Relaxed surfaces of Lu5SbTe5 (C2/m)

Miller indices refer to the conventional cell with roughly a = 13.6 Å, b = 6.1 Å, c = 8.6 Å, beta = 108.4°. A slab's termination, or an adsorbate's site, needn't be the most stable one. Unless it was free, the lattice is the bulk crystal's, which may come from another functional.

A (010) slab (20 Lu, 4 Sb and 20 Te atoms), relaxed in r2SCAN:
44
Lattice="8.5038 0 0 4.2435 12.7636 0 0 0 24.298" pbc="T T F"
Te 6.374 6.382 7.217
Sb 2.122 6.382 7.431
Te 2.085 2.183 7.467
Te 6.416 2.198 7.459
Te 6.331 10.565 7.459
Te 10.663 10.581 7.467
Lu 0 0 7.884
Lu 4.221 4.291 7.854
Lu 8.518 4.327 7.874
Lu 4.23 8.437 7.874
Lu 8.526 8.472 7.854
Te 4.252 0 10.521
Lu 2.122 2.076 10.517
Lu 6.376 2.065 10.525
Lu 6.371 10.699 10.525
Lu 10.625 10.688 10.517
Lu 2.122 6.382 10.574
Sb 0 0 10.745
Te 4.29 4.27 10.724
Te 8.457 8.494 10.724
Te 8.462 4.273 10.753
Te 4.285 8.491 10.753
Te 2.163 2.109 13.545
Te 10.584 10.655 13.545
Te 6.336 2.112 13.574
Sb 2.122 6.382 13.553
Te 6.412 10.652 13.574
Lu 0 0 13.724
Lu 4.249 4.317 13.773
Lu 8.503 4.306 13.781
Te 6.374 6.382 13.777
Lu 8.498 8.446 13.773
Lu 4.244 8.457 13.781
Lu 2.108 2.055 16.424
Lu 6.404 2.09 16.444
Lu 2.122 6.382 16.414
Lu 6.343 10.673 16.444
Lu 10.639 10.709 16.424
Te 4.21 4.183 16.839
Te 8.541 4.199 16.831
Te 4.206 8.564 16.831
Te 8.538 8.58 16.839
Sb 0 0 16.867
Te 4.252 0 17.081

A (20-1) slab (10 Lu, 2 Sb and 10 Te atoms), relaxed in r2SCAN with the first 11 atoms held:
22
Lattice="6.0387 0 0 3.0193 9.0254 0 0 0 24.3391" pbc="T T F"
Lu 6.039 3.045 10.633
Te 3.019 3.026 10.687
Te 6.039 6.019 10.669
Te 3.019 9.011 10.652
Lu 6.039 8.992 10.706
Lu 6.039 6.062 13.633
Lu 0 0 13.676
Sb 3.019 0 13.676
Lu 3.019 2.964 13.719
Te 6.039 3.025 13.697
Te 3.019 6.001 13.655
Te 3.019 6.066 7.186
Sb 6.039 3.002 7.471
Te 6.039 9.016 7.509
Lu 6.039 0.051 7.81
Lu 3.019 3.06 7.808
Lu 6.039 5.948 7.834
Lu 3.019 0.086 16.513
Lu 3.019 5.904 16.545
Te 3.019 3.011 16.741
Te 6.039 6.095 16.774
Te 3.019 8.909 16.807
